Relaxed structures: Fm-3m MgO(100) on I-42d ZnSnAs2(100)

8 cells of MgO(100) on 1 of ZnSnAs2(100), with [011] along [010]; the film is strained by −1.1% and −1.1% in the plane and +0.9% along its normal. The learned potential PET-MAD placed the film on the substrate, for up to three pairs of terminations. DFT then relaxed up to 6 Å on each side of the interface, with the rest of the substrate held and the rest of the film rigid, and the same atoms of each slab alone.

The interface (32 As, 72 Mg, 72 O, 16 Sn and 16 Zn atoms), relaxed in r2SCAN+rVV10:
208
Lattice="5.8506 0 0 0 11.709 0 0 0 56" pbc="T T F"
Sn 5.369 6.289 6.825
Zn 5.843 0.044 8.483
As 1.626 1.674 8.604
As 4.205 10.082 8.626
As 4.992 4.964 9.022
As 0.973 6.69 9.002
Sn 2.871 0.051 10.234
Zn 0.171 2.835 10.204
Zn 3.015 5.795 10.296
Sn 5.757 8.783 10.316
As 1.502 4.369 11.613
As 4.541 1.495 11.704
As 4.187 7.327 11.803
As 1.461 10.225 11.873
Zn 0 0 13.205
Sn 2.925 2.927 13.205
Sn 0 5.854 13.205
Zn 2.925 8.782 13.205
As 4.388 10.245 14.53
As 1.325 1.464 14.667
As 1.6 7.318 14.667
As 4.388 4.391 14.805
Sn 2.925 0 16.13
Zn 0 2.927 16.13
Zn 2.925 5.854 16.13
Sn 0 8.782 16.13
As 1.463 4.391 17.455
As 4.526 1.464 17.593
As 4.25 7.318 17.593
As 1.463 10.245 17.73
Zn 0 0 19.055
Sn 2.925 2.927 19.055
Sn 0 5.854 19.055
Zn 2.925 8.782 19.055
As 4.388 10.245 20.38
As 1.325 1.464 20.518
As 1.6 7.318 20.518
As 4.388 4.391 20.655
Sn 2.925 0 21.98
Zn 0 2.927 21.98
Zn 2.925 5.854 21.98
Sn 0 8.782 21.98
As 1.463 4.391 23.305
As 4.526 1.464 23.443
As 4.25 7.318 23.443
As 1.463 10.245 23.581
Zn 0 0 24.906
Sn 2.925 2.927 24.906
Sn 0 5.854 24.906
Zn 2.925 8.782 24.906
As 4.42 10.205 26.189
As 1.333 1.468 26.363
As 1.597 7.323 26.358
As 4.365 4.403 26.518
Zn 0.052 2.976 27.817
Sn 2.944 11.652 27.76
Zn 2.893 5.899 27.873
Sn 5.797 8.712 27.852
As 4.659 1.288 29.309
As 1.153 4.695 29.315
As 4.454 7.092 29.373
As 1.292 10.409 29.373
Sn 2.881 3.006 29.787
Zn 2.915 8.768 30.026
O 2.923 2.958 31.984
Mg 4.415 7.325 32.25
O 2.915 8.812 32.173
Mg 4.419 1.44 32.27
Mg 1.407 4.473 32.251
Mg 1.43 10.295 32.289
O 2.915 0.035 32.362
O 5.843 0.021 32.411
Mg 1.414 1.446 32.374
O 5.839 2.951 32.355
Mg 4.421 4.47 32.374
O 2.919 5.877 32.362
O 5.843 5.891 32.424
Mg 1.426 7.322 32.373
O 5.847 8.815 32.366
Mg 4.408 10.294 32.37
Mg 2.918 0.026 34.444
O 4.361 1.512 34.446
Mg 5.843 2.957 34.438
O 1.472 4.398 34.447
Mg 2.918 5.887 34.439
Mg 5.842 8.808 34.444
Mg 5.841 0.023 34.463
O 1.472 1.512 34.452
Mg 2.917 2.958 34.531
O 4.362 4.399 34.454
Mg 5.843 5.889 34.463
O 1.467 7.357 34.466
O 4.369 7.357 34.464
Mg 2.92 8.807 34.473
O 1.467 10.265 34.462
O 4.368 10.265 34.464
O 2.917 0.032 36.573
O 5.842 0.031 36.565
Mg 1.453 1.49 36.579
Mg 4.381 1.49 36.574
O 2.917 2.955 36.589
O 5.843 2.955 36.571
Mg 1.453 4.422 36.573
Mg 4.381 4.422 36.578
O 2.917 5.879 36.574
O 5.843 5.88 36.567
Mg 1.457 7.349 36.573
Mg 4.378 7.349 36.568
O 2.918 8.81 36.583
O 5.843 8.81 36.576
Mg 1.457 10.27 36.568
Mg 4.379 10.27 36.573
Mg 2.917 0.028 38.687
Mg 5.843 0.028 38.687
O 1.455 1.492 38.687
O 4.38 1.492 38.687
Mg 2.917 2.955 38.687
Mg 5.843 2.955 38.687
O 1.455 4.419 38.687
O 4.38 4.419 38.687
Mg 2.917 5.882 38.687
Mg 5.843 5.882 38.687
O 1.455 7.346 38.687
O 4.38 7.346 38.687
Mg 2.917 8.81 38.687
Mg 5.843 8.81 38.687
O 1.455 10.273 38.687
O 4.38 10.273 38.687
O 2.917 0.028 40.797
O 5.843 0.028 40.797
Mg 1.455 1.492 40.797
Mg 4.38 1.492 40.797
O 2.917 2.955 40.797
O 5.843 2.955 40.797
Mg 1.455 4.419 40.797
Mg 4.38 4.419 40.797
O 2.917 5.882 40.797
O 5.843 5.882 40.797
Mg 1.455 7.346 40.797
Mg 4.38 7.346 40.797
O 2.917 8.81 40.797
O 5.843 8.81 40.797
Mg 1.455 10.273 40.797
Mg 4.38 10.273 40.797
Mg 2.917 0.028 42.908
Mg 5.843 0.028 42.908
O 1.455 1.492 42.908
O 4.38 1.492 42.908
Mg 2.917 2.955 42.908
Mg 5.843 2.955 42.908
O 1.455 4.419 42.908
O 4.38 4.419 42.908
Mg 2.917 5.882 42.908
Mg 5.843 5.882 42.908
O 1.455 7.346 42.908
O 4.38 7.346 42.908
Mg 2.917 8.81 42.908
Mg 5.843 8.81 42.908
O 1.455 10.273 42.908
O 4.38 10.273 42.908
O 2.916 0.028 45.003
O 5.841 0.028 45.003
Mg 1.453 1.491 45.021
Mg 4.378 1.491 45.021
O 2.916 2.955 45.003
O 5.841 2.955 45.003
Mg 1.453 4.418 45.021
Mg 4.378 4.418 45.021
O 2.916 5.882 45.003
O 5.841 5.882 45.003
Mg 1.453 7.346 45.021
Mg 4.378 7.346 45.021
O 2.916 8.809 45.003
O 5.841 8.809 45.003
Mg 1.453 10.273 45.021
Mg 4.378 10.273 45.021
Mg 2.915 0.028 47.127
Mg 5.84 0.028 47.127
O 1.452 1.491 47.108
O 4.377 1.491 47.108
Mg 2.915 2.955 47.127
Mg 5.84 2.955 47.127
O 1.452 4.418 47.108
O 4.377 4.418 47.108
Mg 2.915 5.882 47.127
Mg 5.84 5.882 47.127
O 1.452 7.346 47.108
O 4.377 7.346 47.108
Mg 2.915 8.809 47.127
Mg 5.84 8.809 47.127
O 1.452 10.273 47.108
O 4.377 10.273 47.108
O 2.915 0.028 49.242
O 5.84 0.028 49.242
Mg 1.452 1.491 49.229
Mg 4.377 1.491 49.229
O 2.915 2.955 49.242
O 5.84 2.955 49.242
Mg 1.452 4.418 49.229
Mg 4.377 4.418 49.229
O 2.915 5.882 49.242
O 5.84 5.882 49.242
Mg 1.452 7.346 49.229
Mg 4.377 7.346 49.229
O 2.915 8.809 49.242
O 5.84 8.809 49.242
Mg 1.452 10.273 49.229
Mg 4.377 10.273 49.229

The strained slab of Fm-3m MgO(100) alone (72 Mg and 72 O atoms), relaxed in r2SCAN+rVV10:
144
Lattice="5.8506 0 0 0 11.709 0 0 0 30.24" pbc="T T F"
O 2.919 0.025 6.641
O 5.844 0.025 6.641
O 2.919 2.953 6.641
O 5.844 2.953 6.641
O 2.919 5.88 6.641
O 5.844 5.88 6.641
O 2.919 8.807 6.641
O 5.844 8.807 6.641
Mg 1.456 1.489 6.68
Mg 4.381 1.489 6.68
Mg 1.456 4.416 6.68
Mg 4.381 4.416 6.68
Mg 1.456 7.343 6.68
Mg 4.381 7.343 6.68
Mg 1.456 10.271 6.68
Mg 4.381 10.271 6.68
Mg 2.919 0.025 8.775
Mg 5.844 0.025 8.775
O 1.456 1.489 8.782
O 4.381 1.489 8.782
Mg 2.919 2.953 8.775
Mg 5.844 2.953 8.775
O 1.456 4.416 8.782
O 4.381 4.416 8.782
Mg 2.919 5.88 8.775
Mg 5.844 5.88 8.775
O 1.456 7.343 8.782
O 4.381 7.343 8.782
Mg 2.919 8.807 8.775
Mg 5.844 8.807 8.775
O 1.456 10.271 8.782
O 4.381 10.271 8.782
O 2.919 0.025 10.894
O 5.844 0.025 10.894
Mg 1.456 1.489 10.895
Mg 4.382 1.489 10.895
O 2.919 2.953 10.894
O 5.844 2.953 10.894
Mg 1.456 4.416 10.895
Mg 4.382 4.416 10.895
O 2.919 5.88 10.894
O 5.844 5.88 10.894
Mg 1.456 7.343 10.895
Mg 4.381 7.343 10.895
O 2.919 8.807 10.894
O 5.844 8.807 10.894
Mg 1.456 10.271 10.895
Mg 4.382 10.271 10.895
Mg 2.919 0.025 13.009
Mg 5.844 0.025 13.009
O 1.456 1.489 13.009
O 4.382 1.489 13.009
Mg 2.919 2.953 13.009
Mg 5.844 2.953 13.009
O 1.456 4.416 13.009
O 4.382 4.416 13.009
Mg 2.919 5.88 13.009
Mg 5.844 5.88 13.009
O 1.456 7.343 13.009
O 4.382 7.343 13.009
Mg 2.919 8.807 13.009
Mg 5.844 8.807 13.009
O 1.456 10.271 13.009
O 4.382 10.271 13.009
O 2.919 0.025 15.12
O 5.844 0.025 15.12
Mg 1.456 1.489 15.12
Mg 4.382 1.489 15.12
O 2.919 2.953 15.12
O 5.844 2.953 15.12
Mg 1.456 4.416 15.12
Mg 4.382 4.416 15.12
O 2.919 5.88 15.12
O 5.844 5.88 15.12
Mg 1.456 7.343 15.12
Mg 4.382 7.343 15.12
O 2.919 8.807 15.12
O 5.844 8.807 15.12
Mg 1.456 10.271 15.12
Mg 4.382 10.271 15.12
Mg 2.919 0.025 17.23
Mg 5.844 0.025 17.23
O 1.456 1.489 17.23
O 4.382 1.489 17.23
Mg 2.919 2.953 17.23
Mg 5.844 2.953 17.23
O 1.456 4.416 17.23
O 4.382 4.416 17.23
Mg 2.919 5.88 17.23
Mg 5.844 5.88 17.23
O 1.456 7.343 17.23
O 4.382 7.343 17.23
Mg 2.919 8.807 17.23
Mg 5.844 8.807 17.23
O 1.456 10.271 17.23
O 4.382 10.271 17.23
O 2.917 0.025 19.325
O 5.843 0.025 19.325
Mg 1.455 1.489 19.343
Mg 4.38 1.489 19.343
O 2.917 2.952 19.325
O 5.843 2.952 19.325
Mg 1.455 4.416 19.343
Mg 4.38 4.416 19.343
O 2.917 5.88 19.325
O 5.843 5.88 19.325
Mg 1.455 7.343 19.343
Mg 4.38 7.343 19.343
O 2.917 8.807 19.325
O 5.843 8.807 19.325
Mg 1.455 10.27 19.343
Mg 4.38 10.27 19.343
Mg 2.917 0.025 21.45
Mg 5.842 0.025 21.45
O 1.454 1.489 21.431
O 4.379 1.489 21.431
Mg 2.917 2.952 21.45
Mg 5.842 2.952 21.45
O 1.454 4.416 21.431
O 4.379 4.416 21.431
Mg 2.917 5.88 21.45
Mg 5.842 5.88 21.45
O 1.454 7.343 21.431
O 4.379 7.343 21.431
Mg 2.917 8.807 21.45
Mg 5.842 8.807 21.45
O 1.454 10.27 21.431
O 4.379 10.27 21.431
O 2.917 0.025 23.565
O 5.842 0.025 23.565
Mg 1.454 1.489 23.551
Mg 4.379 1.489 23.551
O 2.917 2.952 23.565
O 5.842 2.952 23.565
Mg 1.454 4.416 23.551
Mg 4.379 4.416 23.551
O 2.917 5.88 23.565
O 5.842 5.88 23.565
Mg 1.454 7.343 23.551
Mg 4.379 7.343 23.551
O 2.917 8.807 23.565
O 5.842 8.807 23.565
Mg 1.454 10.27 23.551
Mg 4.379 10.27 23.551

The interface (32 As, 72 Mg, 72 O, 16 Sn and 16 Zn atoms), relaxed in r2SCAN+rVV10:
208
Lattice="5.8506 0 0 0 11.709 0 0 0 57.6" pbc="T T F"
As 1.032 0.709 7.211
As 5.17 10.6 7.236
Sn 0.461 8.628 8.772
Sn 3.039 11.505 8.756
Zn 0.359 2.326 8.904
Zn 2.297 6.576 9.182
As 1.407 4.38 9.937
As 4.421 1.465 10.243
As 4.326 7.476 10.164
As 1.544 10.243 10.51
Sn 5.789 5.855 11.627
Zn 5.836 0.019 11.673
Sn 2.889 2.984 11.668
Zn 2.964 8.775 11.74
As 4.388 10.245 13.001
As 1.325 1.464 13.139
As 1.6 7.318 13.139
As 4.388 4.391 13.276
Sn 2.925 0 14.601
Zn 0 2.927 14.601
Zn 2.925 5.854 14.601
Sn 0 8.782 14.601
As 1.463 4.391 15.926
As 4.526 1.464 16.064
As 4.25 7.318 16.064
As 1.463 10.245 16.202
Zn 0 0 17.527
Sn 2.925 2.927 17.527
Sn 0 5.854 17.527
Zn 2.925 8.782 17.527
As 4.388 10.245 18.852
As 1.325 1.464 18.989
As 1.6 7.318 18.989
As 4.388 4.391 19.127
Sn 2.925 0 20.452
Zn 0 2.927 20.452
Zn 2.925 5.854 20.452
Sn 0 8.782 20.452
As 1.463 4.391 21.777
As 4.526 1.464 21.915
As 4.25 7.318 21.915
As 1.463 10.245 22.052
Zn 0 0 23.377
Sn 2.925 2.927 23.377
Sn 0 5.854 23.377
Zn 2.925 8.782 23.377
As 4.388 10.245 24.702
As 1.325 1.464 24.84
As 1.6 7.318 24.84
As 4.388 4.391 24.978
Zn 5.779 2.887 26.243
Sn 2.993 0.001 26.343
Zn 2.925 5.856 26.311
Sn 0.049 8.859 26.298
As 1.379 4.343 27.456
As 4.356 7.338 27.69
As 4.442 1.599 27.844
As 1.51 10.268 28.038
Zn 0.606 0.723 28.865
Zn 2.565 8.237 28.989
Sn 2.456 2.753 29.235
Sn 5.726 5.657 29.15
As 1.878 6.617 30.639
As 3.603 4.782 30.672
Mg 1.343 1.359 33.533
Mg 4.268 1.36 33.533
O 2.799 2.818 33.494
O 5.733 2.82 33.486
Mg 4.269 4.288 33.523
O 5.729 5.749 33.518
Mg 1.345 7.211 33.513
O 2.814 8.681 33.5
O 5.732 8.679 33.489
Mg 1.347 10.136 33.533
Mg 4.271 10.139 33.535
O 2.807 11.604 33.479
O 5.733 11.604 33.473
Mg 1.34 4.289 33.56
O 2.808 5.748 33.567
Mg 4.272 7.213 33.561
O 1.343 1.356 35.632
O 4.27 1.356 35.631
Mg 2.808 2.823 35.637
Mg 5.73 2.822 35.637
O 1.341 4.279 35.647
O 4.271 4.279 35.644
Mg 2.807 5.75 35.647
Mg 5.732 5.75 35.639
O 1.342 7.218 35.643
O 4.273 7.219 35.649
Mg 2.806 8.676 35.635
Mg 5.736 8.677 35.636
O 1.344 10.144 35.632
O 4.271 10.144 35.633
Mg 2.807 11.604 35.632
Mg 5.733 11.604 35.633
O 2.807 11.604 37.749
O 5.732 11.604 37.749
Mg 1.344 1.358 37.755
Mg 4.269 1.358 37.755
O 2.807 2.82 37.752
O 5.732 2.819 37.753
Mg 1.343 4.285 37.757
Mg 4.27 4.285 37.755
O 2.807 5.749 37.754
O 5.732 5.749 37.754
Mg 1.344 7.215 37.755
Mg 4.271 7.215 37.757
O 2.807 8.68 37.752
O 5.733 8.68 37.753
Mg 1.345 10.141 37.755
Mg 4.27 10.141 37.754
O 1.344 1.359 39.869
O 4.27 1.359 39.869
Mg 2.807 2.822 39.869
Mg 5.732 2.822 39.869
O 1.344 4.286 39.869
O 4.27 4.286 39.869
Mg 2.807 5.75 39.869
Mg 5.732 5.75 39.869
O 1.344 7.213 39.869
O 4.27 7.213 39.869
Mg 2.807 8.677 39.869
Mg 5.732 8.677 39.869
O 1.344 10.14 39.869
O 4.27 10.14 39.869
Mg 2.807 11.604 39.869
Mg 5.732 11.604 39.869
Mg 1.344 1.359 41.98
Mg 4.27 1.359 41.98
O 2.807 2.822 41.98
O 5.732 2.822 41.98
Mg 1.344 4.286 41.98
Mg 4.27 4.286 41.98
O 2.807 5.75 41.98
O 5.732 5.75 41.98
Mg 1.344 7.213 41.98
Mg 4.27 7.213 41.98
O 2.807 8.677 41.98
O 5.732 8.677 41.98
Mg 1.344 10.14 41.98
Mg 4.27 10.14 41.98
O 2.807 11.604 41.98
O 5.732 11.604 41.98
O 1.344 1.359 44.09
O 4.27 1.359 44.09
Mg 2.807 2.822 44.09
Mg 5.732 2.822 44.09
O 1.344 4.286 44.09
O 4.27 4.286 44.09
Mg 2.807 5.75 44.09
Mg 5.732 5.75 44.09
O 1.344 7.213 44.09
O 4.27 7.213 44.09
Mg 2.807 8.677 44.09
Mg 5.732 8.677 44.09
O 1.344 10.14 44.09
O 4.27 10.14 44.09
Mg 2.807 11.604 44.09
Mg 5.732 11.604 44.09
Mg 1.343 1.358 46.204
Mg 4.268 1.358 46.204
O 2.805 2.822 46.185
O 5.731 2.822 46.185
Mg 1.343 4.286 46.204
Mg 4.268 4.286 46.204
O 2.805 5.749 46.185
O 5.731 5.749 46.185
Mg 1.343 7.213 46.204
Mg 4.268 7.213 46.204
O 2.805 8.677 46.185
O 5.731 8.677 46.185
Mg 1.343 10.14 46.204
Mg 4.268 10.14 46.204
O 2.805 11.604 46.185
O 5.731 11.604 46.185
O 1.342 1.358 48.291
O 4.267 1.358 48.291
Mg 2.804 2.822 48.31
Mg 5.73 2.822 48.31
O 1.342 4.285 48.291
O 4.267 4.285 48.291
Mg 2.804 5.749 48.31
Mg 5.73 5.749 48.31
O 1.342 7.213 48.291
O 4.267 7.213 48.291
Mg 2.804 8.677 48.31
Mg 5.73 8.677 48.31
O 1.342 10.14 48.291
O 4.267 10.14 48.291
Mg 2.804 11.604 48.31
Mg 5.73 11.604 48.31
Mg 1.342 1.359 50.411
Mg 4.267 1.359 50.411
O 2.805 2.822 50.425
O 5.73 2.822 50.425
Mg 1.342 4.286 50.411
Mg 4.267 4.286 50.411
O 2.805 5.75 50.425
O 5.73 5.75 50.425
Mg 1.342 7.213 50.411
Mg 4.267 7.213 50.411
O 2.805 8.677 50.425
O 5.73 8.677 50.425
Mg 1.342 10.14 50.411
Mg 4.267 10.14 50.411
O 2.805 11.604 50.425
O 5.73 11.604 50.425
